Relaxed structures: bilayer VBr2

The layers stand free in vacuum.

One layer alone (2 Br and 1 V atoms), relaxed in r2SCAN+rVV10:
3
Lattice="3.7951 0 0 -1.8975 3.2866 0 0 0 25.92" pbc="T T F"
Br 1.898 1.096 14.569
V 0 0 16.038
Br 0 2.191 17.508
